Relaxed surfaces of ZrTi2N (Cmmm)

Miller indices refer to the conventional cell with roughly a = 4.6 Å, b = 8.5 Å, c = 3.1 Å. A slab's termination, or an adsorbate's site, needn't be the most stable one. Unless it was free, the lattice is the bulk crystal's, which may come from another functional.

A (100) slab (7 N, 14 Ti and 7 Zr atoms), relaxed in r2SCAN:
28
Lattice="3.058 0 0 0 8.4892 0 0 0 28.9937" pbc="T T F"
N 0 4.245 7.401
Ti 1.529 2.89 7.546
Ti 1.529 5.599 7.546
Zr 0 0 7.596
N 0 0 9.836
Ti 1.529 1.369 9.835
Zr 0 4.245 9.824
Ti 1.529 7.12 9.835
Zr 0 0 12.162
Ti 1.529 2.882 12.168
N 0 4.245 12.16
Ti 1.529 5.607 12.168
N 0 0 14.497
Ti 1.529 1.361 14.497
Zr 0 4.245 14.497
Ti 1.529 7.128 14.497
Zr 0 0 16.832
Ti 1.529 2.882 16.825
N 0 4.245 16.834
Ti 1.529 5.607 16.825
N 0 0 19.157
Ti 1.529 1.369 19.159
Zr 0 4.245 19.17
Ti 1.529 7.12 19.159
Zr 0 0 21.397
Ti 1.529 2.89 21.447
Ti 1.529 5.599 21.447
N 0 4.245 21.592

A (021) slab (6 N, 12 Ti and 6 Zr atoms), relaxed in r2SCAN:
24
Lattice="4.6646 0 0 2.3323 5.2314 0 0 0 28.2932" pbc="T T F"
Ti 4.665 3.559 7.668
N 4.665 1.631 7.909
Zr 2.332 1.633 7.986
Ti 2.332 4.891 8.446
Ti 4.665 1.874 10.039
Zr 4.665 5.117 10.41
N 2.332 5.091 10.464
Ti 2.332 3.082 10.854
Ti 4.665 0.08 12.481
N 2.332 3.318 12.894
Zr 4.665 3.304 12.917
Ti 2.332 1.318 13.347
Ti 2.332 3.52 14.946
N 2.332 1.52 15.399
Zr 4.665 1.534 15.376
Ti 4.665 4.758 15.812
Ti 2.332 1.756 17.439
N 4.665 4.978 17.83
Zr 2.332 4.952 17.883
Ti 4.665 2.965 18.254
Ti 4.665 5.178 19.848
Zr 2.332 3.205 20.307
N 4.665 3.207 20.384
Ti 4.665 1.279 20.625

A (110) slab (4 N, 8 Ti and 4 Zr atoms), relaxed in r2SCAN with the first 6 atoms held:
16
Lattice="3.058 0 0 0 4.8432 0 0 0 29.9647" pbc="T T F"
Ti 1.529 4.564 12.976
N 0 3.369 13.632
Ti 1.529 2.175 14.289
Zr 0 4.493 15.676
Ti 1.529 1.967 17.064
N 0 0.773 17.72
Zr 0 0.022 7.665
Ti 1.529 2.334 8.856
N 0 1.143 9.542
Ti 1.529 4.775 10.2
Zr 0 2.231 11.59
Ti 1.529 4.415 18.365
Zr 0 1.887 19.759
Ti 1.529 4.27 21.185
N 0 3.069 21.861
Ti 1.529 1.9 22.348

A (041) slab (7 N, 14 Ti and 7 Zr atoms), relaxed in r2SCAN:
28
Lattice="4.6646 0 0 2.3323 7.4446 0 0 0 25.9574" pbc="T T F"
Ti 4.665 0.393 7.617
N 4.665 2.429 7.68
Zr 2.332 2.491 7.87
Ti 4.665 4.391 8.088
Ti 2.332 5.25 9.25
Zr 4.665 7.336 9.433
N 2.332 7.311 9.497
Ti 4.665 1.927 9.779
Ti 2.332 2.793 10.987
N 2.332 4.832 11.251
Zr 4.665 4.849 11.253
Ti 2.332 6.872 11.471
Ti 2.332 0.3 12.713
N 2.332 2.328 12.979
Zr 4.665 2.328 12.979
Ti 2.332 4.356 13.244
Ti 4.665 5.228 14.487
Zr 2.332 7.251 14.704
N 4.665 7.268 14.706
Ti 2.332 1.863 14.97
Ti 4.665 2.729 16.178
Zr 2.332 4.764 16.524
N 4.665 4.789 16.46
Ti 4.665 6.851 16.708
Ti 4.665 0.265 17.869
Zr 2.332 2.165 18.088
N 4.665 2.227 18.277
Ti 4.665 4.263 18.34
